Relaxed point defects in AlCuP2Se6 (R3)

Each is one defect in a periodic cell, named by the atoms that it adds and removes. Nearby atoms may have rearranged, and its site needn't be the most stable one. Unless it was free, the lattice is the bulk crystal's, which may come from another functional.

One interstitial Cu atom (Al5Cu6P10Se30, charge -1), loosely relaxed in r2SCAN+rVV10:
51
Lattice="0 -7.2766 -6.709 9.4526 -5.4574 0 -3.1509 -9.0957 6.709" pbc="T T T"
Se 2.179 -10.976 -5.068
Se 1.957 -7.303 -5.05
Se 8.409 -14.563 -5.032
Se 8.438 -11.025 -5
Se 4.992 -12.617 -4.911
Se 5.221 -8.993 -4.887
P 3.073 -9.068 -4.352
Al -0.002 -7.341 -3.483
Al 3.059 -12.655 -3.376
Cu -0.185 -11.21 -3.183
P 6.204 -14.548 -2.467
P 0.081 -3.778 -2.273
P 2.906 -8.968 -2.168
Cu 3.141 -16.374 -2.076
Cu 6.122 -10.888 -2.085
Se 0.687 -9.248 -1.976
Se 7.144 -16.441 -1.772
Se 7.414 -12.798 -1.779
Cu 3.326 -5.532 -1.774
Se 4.134 -14.32 -1.657
Se 1.109 -12.754 -1.691
Se 1.007 -5.729 -1.656
Se 3.84 -10.959 -1.619
Se 7.409 -8.971 -1.623
Se 4.893 -7.213 -1.333
Cu 6.893 -6.7 -0.123
Se 5.243 -12.594 1.636
Se 5.139 -16.458 1.7
Se 2.177 -14.628 1.732
Se -1.023 -12.662 1.651
Se 1.954 -10.923 1.709
Se -1.058 -9.185 1.737
Se 5.174 -9.241 1.674
Se 2.097 -7.182 1.69
Se -1.164 -5.432 1.732
P 6.134 -7.263 1.964
P 6.312 -18.255 2.226
P 3.127 -12.71 2.236
P 0 -7.276 2.241
Al 3.145 -16.363 3.324
Al -0.001 -10.997 3.26
Al 6.238 -10.872 3.253
Cu 6.809 -14.579 3.654
P 3.205 -12.73 4.448
P -0.007 -7.277 4.451
Se 4.538 -14.538 4.728
Se -1.907 -11.062 5.023
Se -2.125 -7.159 5.013
Se 1.08 -12.494 5.135
Se 4.417 -10.98 5.083
Se 0.87 -9.23 5.068

One interstitial Cu atom (Al5Cu6P10Se30, charge -3), loosely relaxed in r2SCAN+rVV10:
51
Lattice="0 -7.2766 -6.709 9.4526 -5.4574 0 -3.1509 -9.0957 6.709" pbc="T T T"
Se 8.652 -14.022 -5.126
Se 5.104 -8.898 -5.128
Se 5.185 -12.251 -4.876
Se 1.927 -10.859 -4.877
Se 8.564 -10.786 -4.783
Se 2.088 -7.054 -4.769
P 3.065 -8.968 -4.383
Al 3.116 -12.719 -3.489
Cu -0.019 -10.226 -3.47
Al 6.279 -7.422 -3.368
Al 0.027 -7.04 -3.284
P 6.353 -14.599 -2.796
Cu 5.889 -11.33 -2.728
Se 7.447 -16.44 -2.185
P 3.054 -9.085 -2.17
Se 4.316 -14.385 -1.882
Se 6.85 -9.327 -1.879
Cu 3.095 -5.35 -1.932
Se 7.427 -12.911 -1.793
Se 1.234 -12.838 -1.764
P -0.056 -3.345 -1.726
Se 0.934 -8.87 -1.625
Se 4.311 -7.302 -1.569
Se 3.805 -11.065 -1.523
Se 0.83 -5.468 -1.461
Cu 5.843 -8.431 0.097
Se 2.185 -7.111 1.55
Se -1.22 -5.57 1.477
Se 1.933 -11.172 1.606
Se -0.835 -9.23 1.599
Se 5.312 -12.987 1.747
P 6.398 -6.949 1.658
Se 2.125 -14.717 1.843
Se 5.138 -16.363 1.885
Se -1.089 -12.582 1.932
Se 4.848 -9.576 1.915
P 0.052 -7.273 2.08
P 3.192 -12.866 2.283
P 6.297 -18.033 2.72
Al 6.298 -11.057 3.089
Al 0.123 -10.898 3.288
Cu 3.515 -9.17 3.948
P 0.123 -7.315 4.294
P 3.262 -12.814 4.498
Cu 6.413 -14.615 4.717
Se 1.275 -9.149 4.795
Se -2.018 -7.069 4.985
Se 4.134 -14.778 5.137
Se 1.155 -12.493 5.148
Se 4.51 -11.085 5.119
Se -1.47 -10.826 5.132

One interstitial Cu atom (Al5Cu6P10Se30, charge -2, atomic moments summing to 0.7 μB), loosely relaxed in r2SCAN+rVV10:
51
Lattice="0 -7.2766 -6.709 9.4526 -5.4574 0 -3.1509 -9.0957 6.709" pbc="T T T"
Se 8.645 -14.069 -5.131
Se 5.151 -8.945 -5.039
Se 5.181 -12.294 -4.895
Se 1.936 -10.864 -4.866
Se 8.537 -10.841 -4.819
Se 2.108 -7.066 -4.777
P 3.079 -8.979 -4.371
Al 3.106 -12.734 -3.483
Cu -0.019 -10.227 -3.448
Al 6.29 -7.365 -3.353
Al 0.036 -7.091 -3.308
P 6.348 -14.595 -2.759
Cu 6.01 -11.215 -2.828
Se 7.436 -16.431 -2.153
P 3.07 -9.092 -2.164
Cu 3.122 -5.371 -1.93
P -0.015 -3.438 -1.861
Se 4.31 -14.381 -1.848
Se 7.437 -12.888 -1.801
Se 6.958 -9.253 -1.776
Se 1.239 -12.829 -1.748
Se 3.933 -11.042 -1.581
Se 0.952 -8.888 -1.605
Se 4.338 -7.318 -1.545
Se 0.855 -5.503 -1.469
Cu 5.828 -8.413 0.14
Se -1.219 -5.554 1.496
Se 1.913 -11.172 1.583
Se -0.874 -9.214 1.607
Se 2.174 -7.134 1.569
P 6.393 -6.969 1.703
Se 2.118 -14.71 1.845
Se 5.317 -12.987 1.758
Se 5.121 -16.375 1.858
Se -1.086 -12.593 1.867
Se 4.798 -9.572 1.93
P 0.037 -7.267 2.093
P 3.189 -12.854 2.266
P 6.293 -18.073 2.601
Al 6.278 -11.04 3.096
Al 0.093 -10.901 3.261
Cu 3.462 -9.141 3.982
P 0.108 -7.291 4.307
P 3.242 -12.781 4.483
Cu 6.393 -14.579 4.711
Se 1.199 -9.165 4.824
Se -2.02 -7.049 5.005
Se 4.112 -14.739 5.144
Se 1.132 -12.485 5.137
Se 4.488 -11.066 5.122
Se -1.56 -10.845 5.124

One interstitial Al atom (Al6Cu5P10Se30, charge +1), relaxed in r2SCAN+rVV10:
51
Lattice="0 -7.2766 -6.709 9.4526 -5.4574 0 -3.1509 -9.0957 6.709" pbc="T T T"
Al 4.352 -10.937 -5.899
Se 5.135 -8.772 -5.258
Se 8.695 -14.444 -5.022
P 2.821 -8.641 -4.896
Se 8.187 -10.879 -4.771
Se 2.169 -6.537 -4.594
Al 3.068 -12.91 -3.475
Al 0.034 -7.17 -3.375
Cu 6.553 -10.836 -2.713
P 3.145 -9.133 -2.712
Cu 3.048 -5.668 -2.4
P 6.379 -14.531 -2.346
P -0.036 -14.572 -2.163
Cu 0.033 -10.952 -2.109
Se 4.197 -11.025 -2.104
P -0.021 -3.618 -2.128
Se 1.127 -8.922 -1.764
Se 4.246 -14.411 -1.744
Se 7.552 -12.791 -1.658
Se 4.367 -7.519 -1.729
Se 7.215 -16.456 -1.617
Se 1.275 -12.844 -1.597
Se -2.151 -14.292 -1.521
Se 7.305 -8.871 -1.537
Se 0.835 -5.542 -1.47
Se 4.926 -5.916 1.42
Se 2.196 -4.246 1.464
Se 5.555 -9.236 1.639
Se 2.238 -14.639 1.721
Se 5.27 -12.567 1.689
Se -1.153 -12.503 1.708
Se 1.886 -11.012 1.739
Se 5.081 -16.323 1.832
Se -1.116 -9.166 1.782
Se -1.076 -5.521 1.766
Se 2.138 -7.636 1.96
P 6.58 -7.358 2.149
P 3.157 -12.738 2.245
P -0.019 -7.36 2.342
P 6.208 -18.114 2.363
Al 6.367 -10.926 3.313
Al -0.131 -10.826 3.31
Al 3.209 -16.29 3.435
Cu 2.974 -9.021 4.042
P 3.239 -12.708 4.447
Cu 6.367 -14.548 4.7
Se 1.027 -12.725 5.001
Se 4.298 -10.856 4.999
Se 4.094 -14.617 5.181
Se -1.866 -11.003 5.197
Se 0.851 -9.224 5.174

One interstitial Al atom (Al6Cu5P10Se30, charge +3), loosely relaxed in r2SCAN+rVV10:
51
Lattice="0 -7.2766 -6.709 9.4526 -5.4574 0 -3.1509 -9.0957 6.709" pbc="T T T"
Se 5.297 -12.735 -5.11
Se 8.429 -10.946 -5.089
Se 5.274 -9.04 -5.145
Se 1.983 -7.256 -5.117
Se 8.497 -14.495 -5.047
Se 2.166 -11.005 -5.034
P 3.173 -9.012 -4.569
Al 3.349 -12.74 -3.515
Al 0.041 -10.88 -3.527
Al 0.03 -7.15 -3.528
P 3.193 -9.09 -2.372
P 0.012 -3.614 -2.374
P 6.377 -14.491 -2.306
Cu 3.179 -16.323 -2.218
Cu 6.353 -10.865 -2.175
Cu 3.202 -5.427 -2.19
Se 1.02 -9.057 -1.852
Se 7.479 -16.392 -1.797
Se 1.102 -12.637 -1.841
Se 7.613 -12.745 -1.714
Se 4.085 -11.024 -1.727
Se 7.345 -8.812 -1.732
Se 4.412 -7.351 -1.721
Se 0.923 -5.547 -1.72
Se 4.259 -14.336 -1.629
Cu 0.063 -11.272 0.042
Se 5.186 -16.354 1.555
Se 2.141 -14.591 1.571
Se 5.297 -12.677 1.58
Se 1.986 -10.873 1.603
Se -0.939 -9.138 1.612
Se -0.959 -12.696 1.693
Se 5.334 -9.191 1.675
Se 2.239 -7.212 1.692
Se -1.091 -5.399 1.671
P 6.285 -18.157 2.121
P 3.165 -12.733 2.108
P 0.113 -7.274 2.184
P 6.301 -7.305 2.201
Al 3.168 -16.356 3.097
Al 6.251 -11.01 3.175
Al 0.022 -10.892 3.245
P 3.177 -12.706 4.327
P -0.029 -7.265 4.387
Cu 6.299 -14.571 4.565
Se 4.016 -14.664 4.949
Se 1.069 -12.479 5.006
Se -1.879 -10.993 5.002
Se 4.42 -10.964 4.974
Se -2.158 -7.059 4.996
Se 0.918 -9.146 5.063

One interstitial Al atom (Al6Cu5P10Se30, charge -1), relaxed in r2SCAN+rVV10:
51
Lattice="0 -7.2766 -6.709 9.4526 -5.4574 0 -3.1509 -9.0957 6.709" pbc="T T T"
Se -0.427 -8.727 -5.151
Se 5.183 -12.823 -5.054
Se 5.266 -8.854 -5.025
Se 8.315 -10.873 -4.875
P 3.033 -8.688 -4.778
Se 2.368 -6.538 -4.462
Al 0.11 -10.854 -4.364
Al 3.244 -12.877 -3.486
Al 0.164 -7.12 -3.459
P 6.327 -14.562 -2.556
P 3.195 -9.11 -2.572
Cu 6.399 -10.898 -2.421
Cu 3.119 -5.635 -2.291
P 0.013 -3.623 -2.183
Se 4.088 -11.036 -1.874
Se 7.573 -12.858 -1.819
Cu 0.005 -10.942 -1.849
Se 7.127 -16.455 -1.659
Se 4.293 -14.373 -1.666
Se 1.23 -12.913 -1.667
Se 1.126 -8.898 -1.699
Se 7.321 -8.863 -1.592
Se 4.407 -7.497 -1.581
Se 0.822 -5.541 -1.454
Se 2.296 -14.674 1.592
Se -1.115 -12.502 1.597
Se 1.875 -11.073 1.573
Se -0.949 -9.204 1.64
Se 2.161 -4.264 1.569
Se 7.945 -10.685 1.672
Se 5.293 -12.694 1.774
Se 5.2 -16.282 1.865
P 6.233 -7.483 1.915
Se 4.759 -9.259 1.988
Se 2.335 -7.657 1.959
P 0.118 -7.326 2.069
P 3.142 -12.775 2.195
P 6.265 -18.137 2.301
Al 3.125 -16.377 3.295
Al -0.034 -10.941 3.259
Al 6.142 -10.922 3.355
Cu 3.146 -9.062 3.898
Cu 6.244 -14.613 4.336
P -0.035 -7.316 4.287
P 3.071 -12.77 4.412
Se 0.932 -12.629 4.989
Se 0.917 -9.205 5.009
Se -2.135 -7.137 5.006
Se 4.011 -14.655 5.091
Se -1.883 -10.961 5.089
Se 4.208 -10.989 5.099

One interstitial Al atom (Al6Cu5P10Se30, charge +2, atomic moments summing to 0.6 μB), loosely relaxed in r2SCAN+rVV10:
51
Lattice="0 -7.2766 -6.709 9.4526 -5.4574 0 -3.1509 -9.0957 6.709" pbc="T T T"
Se 5.289 -9.029 -5.159
Se 1.995 -7.229 -5.153
Se 5.24 -12.746 -5.099
Se 2.172 -10.955 -5.097
Se 8.392 -10.941 -5.089
Se 8.47 -14.5 -5.036
P 3.18 -8.99 -4.603
Al 0.045 -7.136 -3.557
Al 3.265 -12.688 -3.464
Al 0.042 -10.861 -3.534
P 3.194 -9.067 -2.405
P 0.013 -3.61 -2.39
P 6.335 -14.504 -2.302
Cu 6.398 -10.862 -2.285
Cu 3.145 -16.336 -2.171
Cu 3.166 -5.477 -2.193
P 0.014 -14.597 -2.074
Se 1.133 -12.342 -1.905
Se 1.013 -8.926 -1.897
Se 7.451 -16.384 -1.795
Se 4.143 -10.971 -1.764
Se 7.355 -8.816 -1.753
Se 7.594 -12.761 -1.73
Se 4.43 -7.356 -1.741
Se 0.891 -5.551 -1.728
Se 4.215 -14.333 -1.626
Cu 0.145 -11.285 0.065
Se 5.202 -16.351 1.537
Se 2.176 -14.583 1.538
Se 5.32 -12.674 1.572
Se 2.034 -10.86 1.618
Se -0.959 -12.704 1.657
Se 5.344 -9.214 1.68
Se -0.9 -9.118 1.657
Se -1.081 -5.456 1.739
Se 2.215 -7.181 1.782
P 6.284 -18.162 2.104
P 3.194 -12.724 2.099
P 6.26 -7.309 2.207
P 0.118 -7.29 2.407
Al 3.174 -16.353 3.079
Al 6.278 -11.021 3.219
Al 0.036 -10.918 3.214
P 3.176 -12.731 4.314
Cu 6.297 -14.61 4.5
Se 4.022 -14.694 4.926
Se 1.065 -12.558 4.982
Se -1.867 -11.016 4.982
Se 4.397 -10.982 4.98
Se 0.887 -9.359 5.018
Se -2.205 -7.1 5.008

One interstitial Al atom (Al6Cu5P10Se30, charge -2, atomic moments summing to 0.7 μB), relaxed in r2SCAN+rVV10:
51
Lattice="0 -7.2766 -6.709 9.4526 -5.4574 0 -3.1509 -9.0957 6.709" pbc="T T T"
Se -0.387 -8.652 -5.18
Se 5.168 -12.885 -5.044
Se 5.268 -8.847 -5.031
Se 8.304 -10.862 -4.854
P 3.029 -8.664 -4.796
Al 0.115 -10.777 -4.379
Se 2.394 -6.508 -4.436
Al 3.199 -12.923 -3.535
Al 0.176 -7.108 -3.461
P 3.191 -9.133 -2.598
P 6.331 -14.581 -2.548
Cu 6.4 -10.91 -2.437
Cu 3.126 -5.644 -2.254
P 0.01 -3.627 -2.17
Se 4.083 -11.058 -1.91
Cu -0.014 -10.96 -1.853
Se 7.576 -12.865 -1.819
Se 4.288 -14.362 -1.668
Se 1.214 -12.933 -1.706
Se 1.119 -8.922 -1.723
Se 7.11 -16.443 -1.575
Se 7.313 -8.874 -1.593
Se 4.401 -7.529 -1.581
Se 0.818 -5.545 -1.437
Se 2.322 -14.674 1.603
Se -1.116 -12.529 1.613
Se 1.888 -11.094 1.574
Se 2.164 -4.222 1.568
Se 7.874 -10.459 1.685
Se -0.919 -9.266 1.65
Se 5.337 -12.703 1.796
Se 5.21 -16.275 1.878
P 6.234 -7.557 1.923
Se 2.314 -7.689 1.957
P 0.107 -7.315 1.971
Se 4.737 -9.303 2.052
P 3.181 -12.775 2.199
P 6.267 -18.135 2.315
Al 3.13 -16.386 3.3
Al -0.018 -10.943 3.262
Al 6.171 -10.871 3.362
Cu 3.132 -9.026 3.975
P -0.045 -7.323 4.19
Cu 6.244 -14.618 4.33
P 3.089 -12.771 4.419
Se 0.943 -12.639 4.991
Se 0.881 -9.197 5.001
Se -2.132 -7.131 4.965
Se 4.009 -14.669 5.094
Se -1.881 -10.968 5.092
Se 4.216 -11.006 5.122

One interstitial P atom (Al5Cu5P11Se30, charge +1), loosely relaxed in r2SCAN+rVV10:
51
Lattice="0 -7.2766 -6.709 9.4526 -5.4574 0 -3.1509 -9.0957 6.709" pbc="T T T"
Se 5.104 -12.79 -5.097
Se 8.385 -14.566 -5.041
Se 8.428 -10.985 -4.991
Se 5.291 -8.991 -5.026
Se 2.113 -10.947 -4.857
Se 2.001 -7.265 -4.932
P 3.146 -9.039 -4.375
Cu 6.425 -10.723 -3.465
Al -0.064 -7.307 -3.482
Al 3.17 -12.741 -3.396
Cu -0.161 -11.08 -3.413
P 6.233 -14.586 -2.327
P 0.046 -3.708 -2.257
P 0.045 -14.493 -2.156
P 3.536 -9.059 -2.195
Cu 3.202 -5.499 -2.084
Cu 3.134 -16.431 -2.044
Se 4.52 -11.014 -1.879
Se 7.338 -12.72 -1.821
Se 0.274 -9.177 -1.766
Se 7.128 -16.529 -1.742
Se 1.173 -12.638 -1.702
Se 7.384 -9.033 -1.723
Se 4.692 -7.25 -1.685
Se 4.131 -14.356 -1.625
Se -2.085 -14.32 -1.555
Se 0.923 -5.67 -1.644
P 2.115 -9.371 -0.664
Se 5.255 -9.221 1.639
Se 5.242 -16.396 1.659
Se 2.196 -14.626 1.73
Se -0.954 -12.695 1.736
Se 5.241 -12.65 1.729
Se 2.085 -7.179 1.743
Se -1.188 -5.494 1.736
Se -1.095 -9.167 1.906
Se 2.007 -10.918 1.983
P 6.379 -18.189 2.243
P 6.22 -7.334 2.17
P 3.144 -12.762 2.353
P -0.013 -7.298 2.35
Al 3.316 -16.324 3.245
Al 6.221 -10.93 3.269
Al -0.015 -10.975 3.41
Cu 6.55 -14.531 4.231
P 3.205 -12.817 4.554
Se 4.296 -14.686 5.055
Se -1.895 -11.053 5.136
Se 4.422 -11.035 5.133
Se 1.074 -12.579 5.222
Se 0.879 -9.174 5.217

One interstitial P atom (Al5Cu5P11Se30, charge +3), loosely relaxed in r2SCAN+rVV10:
51
Lattice="0 -7.2766 -6.709 9.4526 -5.4574 0 -3.1509 -9.0957 6.709" pbc="T T T"
Se 8.44 -14.424 -5.189
Se 5.278 -12.757 -5.053
Se 5.213 -9.051 -5.13
Se 1.939 -7.224 -5.105
Se 8.403 -10.97 -5.007
P 3.126 -8.966 -4.549
P 0 -10.927 -4.16
Al 3.239 -12.828 -3.437
Al 0.05 -7.149 -3.443
P 6.332 -14.588 -2.283
P 3.143 -9.093 -2.339
P -0.011 -3.598 -2.35
Cu 6.331 -10.921 -2.229
Cu 3.162 -5.468 -2.153
Cu 3.156 -16.401 -2.05
Cu 0.022 -10.927 -1.934
Se 7.567 -12.823 -1.716
Se 4.048 -11.037 -1.748
Se 7.322 -8.875 -1.698
Se 4.408 -7.372 -1.721
Se 0.884 -5.522 -1.665
Se 7.136 -16.544 -1.615
Se 4.218 -14.366 -1.628
Se 1.326 -12.87 -1.639
Se 1.043 -8.811 -1.645
Se -1.216 -5.457 1.535
Se 2.2 -3.751 1.516
Se 5.11 -16.39 1.612
Se -1.035 -12.615 1.605
Se 2.019 -10.924 1.642
Se -0.951 -9.097 1.594
Se 2.223 -7.177 1.622
Se 2.148 -14.621 1.653
Se 5.297 -12.719 1.71
Se 5.258 -9.24 1.668
P 6.289 -18.165 2.155
P 3.139 -12.737 2.199
P 6.218 -7.373 2.215
P 0.129 -7.309 2.191
Al 3.158 -16.367 3.177
Al 0.009 -10.931 3.176
Al 6.167 -10.968 3.295
P 3.118 -12.76 4.408
P 0.02 -7.279 4.403
Cu 6.269 -14.534 4.528
Se 4.005 -14.692 5.033
Se 0.997 -12.513 5.025
Se -1.905 -10.965 4.975
Se 0.868 -9.226 5.02
Se -2.11 -7.059 5.015
Se 4.371 -11.049 5.104

One interstitial P atom (Al5Cu5P11Se30, charge -1), loosely relaxed in r2SCAN+rVV10:
51
Lattice="0 -7.2766 -6.709 9.4526 -5.4574 0 -3.1509 -9.0957 6.709" pbc="T T T"
Se 8.447 -14.287 -5.176
Se 4.77 -12.149 -5.098
Se 8.585 -10.931 -5.061
Se 2.071 -7.443 -4.875
Se 1.456 -11.075 -4.517
P 4.994 -10.115 -4.262
P 2.833 -9.382 -4.184
Al -0.068 -7.276 -3.452
Al 3 -12.729 -3.396
P 6.249 -14.584 -2.702
Cu 0.093 -10.897 -2.383
Cu 6.021 -10.8 -2.295
P 0.053 -3.679 -2.245
P 2.947 -9.147 -2.011
Cu 3.177 -5.512 -2.001
Se 7.227 -16.441 -1.887
Se 7.335 -12.784 -1.902
Se 4.191 -14.439 -1.84
Se 7.338 -8.87 -1.735
Se 4.408 -7.456 -1.687
Se 0.873 -5.635 -1.613
Se 1.138 -12.926 -1.532
Se 3.792 -11.11 -1.362
Se 0.848 -8.85 -1.405
Se 2.664 -17.663 1.161
Se 5.493 -9.43 1.531
Se -1.165 -5.647 1.534
Se 5.275 -12.776 1.645
Se 2.147 -14.586 1.729
Se -0.91 -9.234 1.692
Se 2.23 -7.302 1.741
Se -0.904 -12.73 1.757
Se 2.091 -10.865 1.801
P 6.223 -7.339 1.791
Se 5.581 -16.093 1.93
P 3.172 -12.728 2.242
P 0.085 -7.35 2.181
P 6.425 -18.145 2.263
Al 3.372 -16.292 3.107
Al 6.374 -11.016 3.18
Al 0.046 -10.961 3.28
Cu 6.282 -14.773 4.245
Cu 3.09 -9.182 4.296
P 3.198 -12.75 4.444
P -0.041 -7.341 4.394
Se -2.184 -7.225 4.946
Se 4.457 -10.988 4.966
Se 4.031 -14.698 5.095
Se 1.061 -12.534 5.085
Se 0.862 -9.243 5.076
Se -1.847 -11.08 5.157

One interstitial P atom (Al5Cu5P11Se30, charge -3), loosely relaxed in r2SCAN+rVV10:
51
Lattice="0 -7.2766 -6.709 9.4526 -5.4574 0 -3.1509 -9.0957 6.709" pbc="T T T"
Se 8.518 -14.292 -5.132
Se 4.936 -12.261 -5.091
Se 8.39 -10.751 -4.949
P 3.03 -9.426 -4.627
Se 2.016 -6.858 -4.64
Se 1.524 -11.173 -4.502
P 5.106 -10.235 -4.172
Al -0.013 -7.171 -3.476
Al 3.077 -12.693 -3.413
P 6.293 -14.585 -2.734
Cu 2.97 -5.715 -2.618
Cu 0.128 -10.926 -2.446
P 2.977 -9.152 -2.393
Cu 6.093 -10.818 -2.205
P 0.032 -3.654 -2.101
Se 7.252 -16.441 -1.869
Se 7.391 -12.802 -1.902
Se 4.239 -14.422 -1.849
Se 4.383 -7.49 -1.765
Se 0.939 -8.845 -1.555
Se 7.311 -8.838 -1.614
Se 1.128 -12.956 -1.479
Se 3.753 -11.066 -1.453
Se 0.834 -5.573 -1.447
Se 2.678 -17.671 1.248
Se 5.497 -9.482 1.573
Se -1.187 -5.701 1.597
Se 2.162 -14.634 1.687
Se 5.28 -12.767 1.656
Se -1.02 -12.542 1.731
Se 2.014 -10.958 1.743
Se -0.839 -9.275 1.689
P 6.286 -7.377 1.736
Se 2.258 -7.381 1.844
Se 5.521 -16.031 2.102
P 3.167 -12.772 2.214
P 0.097 -7.377 2.239
P 6.343 -18.09 2.391
Al 3.262 -16.316 3.216
Al 6.364 -11.027 3.228
Al 0.041 -10.967 3.345
Cu 6.259 -14.803 4.296
Cu 3.082 -9.125 4.259
P 3.143 -12.765 4.415
P -0.043 -7.361 4.459
Se 4.388 -10.983 4.946
Se 0.98 -12.717 4.953
Se -2.205 -7.244 4.976
Se 0.884 -9.274 5.126
Se 4.001 -14.654 5.158
Se -1.834 -11.054 5.254

One interstitial P atom (Al5Cu5P11Se30, charge +2, atomic moments summing to 0.6 μB), loosely relaxed in r2SCAN+rVV10:
51
Lattice="0 -7.2766 -6.709 9.4526 -5.4574 0 -3.1509 -9.0957 6.709" pbc="T T T"
Se 8.549 -14.288 -5.207
Se 5.209 -12.817 -5.092
Se 5.289 -9.001 -5.076
Se 1.972 -7.177 -5.061
Se 8.402 -10.947 -4.973
P 3.191 -8.907 -4.537
P 0.1 -10.783 -4.35
Al 3.172 -12.856 -3.473
Al 0.058 -7.131 -3.398
P 6.346 -14.604 -2.348
P 3.156 -9.081 -2.331
P 0.002 -3.598 -2.301
Cu 6.34 -10.912 -2.227
Cu 3.153 -16.393 -2.074
Cu 0.043 -10.883 -2.134
Cu 3.17 -5.471 -2.105
Se 4.044 -11.048 -1.787
Se 7.176 -16.536 -1.663
Se 4.226 -14.361 -1.687
Se 1.289 -12.849 -1.675
Se 7.553 -12.84 -1.723
Se 7.334 -8.868 -1.656
Se 4.425 -7.379 -1.671
Se 1.063 -8.797 -1.626
Se 0.886 -5.52 -1.604
Se -1.396 -5.722 1.497
Se 2.195 -3.647 1.456
Se 5.286 -9.284 1.627
Se -0.978 -9.223 1.636
Se 2.114 -7.171 1.609
Se 5.155 -16.369 1.67
Se 2.107 -14.635 1.7
Se -1.028 -12.673 1.662
Se 5.24 -12.717 1.705
Se 2.002 -10.946 1.679
P 6.237 -7.403 2.148
P 6.301 -18.162 2.204
P 3.108 -12.759 2.228
P -0.004 -7.352 2.174
Al 3.175 -16.34 3.221
Al 0.006 -10.945 3.204
Al 6.212 -11.009 3.279
P 3.126 -12.748 4.435
P -0.002 -7.282 4.391
Cu 6.283 -14.539 4.508
Se -1.895 -10.965 5.016
Se 0.869 -9.214 5.035
Se 4.024 -14.676 5.064
Se 1.01 -12.507 5.069
Se 4.388 -11.028 5.094
Se -2.113 -7.065 5.058

One interstitial Se atom (Al5Cu5P10Se31, charge +2), loosely relaxed in r2SCAN+rVV10:
51
Lattice="0 -7.2766 -6.709 9.4526 -5.4574 0 -3.1509 -9.0957 6.709" pbc="T T T"
Se 8.345 -14.096 -5.221
Se 2.589 -10.978 -5.24
Se 5.146 -12.824 -5.064
Se 1.943 -7.241 -5.074
Se 5.344 -8.965 -5.038
Se 8.431 -10.938 -4.944
P 3.226 -8.943 -4.52
Al 3.204 -12.82 -3.398
Al 0.062 -7.165 -3.375
Cu 0.02 -10.94 -2.599
P 6.33 -14.613 -2.308
P 3.146 -9.088 -2.314
P 0.002 -3.601 -2.272
Cu 6.331 -10.91 -2.161
Cu 3.169 -5.461 -2.106
Cu 3.155 -16.4 -2.042
Se 7.249 -16.531 -1.701
Se 1.248 -12.79 -1.717
Se 7.537 -12.845 -1.7
Se 4.048 -11.028 -1.703
Se 1.008 -8.924 -1.726
Se 4.216 -14.377 -1.622
Se 7.331 -8.863 -1.638
Se 4.398 -7.374 -1.643
Se 0.89 -5.535 -1.606
Se 7.956 -11.264 1.509
Se 2.128 -7.089 1.616
Se 5.18 -16.326 1.707
Se 2.076 -14.608 1.737
Se -1.02 -12.635 1.679
Se 2.007 -10.907 1.687
Se 5.318 -9.284 1.674
Se -0.947 -9.235 1.654
Se -0.002 -3.675 1.706
Se 5.238 -12.747 1.764
P 6.315 -18.13 2.231
P 3.09 -12.734 2.236
P 0.026 -7.363 2.192
P 6.221 -7.366 2.194
Al 3.171 -16.322 3.241
Al 0.025 -10.939 3.244
Al 6.188 -10.993 3.361
P 3.121 -12.737 4.439
P 0.004 -7.27 4.406
Cu 6.278 -14.553 4.548
Se 4.007 -14.664 5.073
Se 1.018 -12.503 5.085
Se -1.895 -10.973 5.056
Se 4.379 -11.03 5.136
Se 0.876 -9.202 5.055
Se -2.107 -7.086 5.09

One interstitial Se atom (Al5Cu5P10Se31, charge +4), loosely relaxed in r2SCAN+rVV10:
51
Lattice="0 -7.2766 -6.709 9.4526 -5.4574 0 -3.1509 -9.0957 6.709" pbc="T T T"
Se 8.515 -11.03 -5.113
Se 8.477 -14.443 -5.004
Se 2.113 -10.905 -4.98
Se 5.202 -12.628 -4.866
Se 2.114 -7.197 -4.882
Se 5.438 -9.198 -4.713
P 6.368 -14.514 -4.434
P 3.126 -9.099 -4.353
Al 3.073 -12.675 -3.414
Al -0.023 -7.292 -3.359
Cu 6.189 -11.076 -3.026
Al 6.318 -7.301 -3.037
Cu 3.141 -5.638 -3.015
P 0.014 -3.666 -2.329
P 6.355 -14.542 -2.235
P 3.155 -9.113 -2.138
Cu 0.002 -10.925 -1.969
Se 7.343 -9.158 -1.674
Se 1.021 -5.526 -1.685
Se 7.164 -16.498 -1.559
Se 4.213 -14.296 -1.643
Se 1.243 -12.849 -1.553
Se 7.481 -12.716 -1.643
Se 4.077 -11.034 -1.597
Se 1.01 -8.866 -1.556
Se 4.306 -7.322 -1.514
Se 3.078 -16.395 0.238
Se -1.056 -12.606 1.537
Se 2.04 -10.96 1.633
Se 5.337 -12.741 1.727
Se -0.947 -9.148 1.655
Se 5.331 -9.094 1.715
Se -1.061 -5.43 1.661
Se 2.207 -7.277 1.824
Se 5.173 -16.223 1.899
Se 1.978 -14.727 1.929
P 6.324 -18.265 2.178
P 3.18 -12.712 2.231
P 0.047 -7.237 2.234
Al -0.022 -10.964 3.164
Al 6.428 -10.828 3.22
Cu 6.398 -14.435 3.39
Cu 3.066 -9.009 4.255
P 3.089 -12.771 4.427
P -0.043 -7.261 4.439
Se -2.101 -10.816 4.79
Se 0.896 -12.715 4.854
Se -2.193 -7.168 4.941
Se 4.323 -10.989 4.978
Se 0.781 -9.245 5.045
Se 4.134 -14.571 5.127
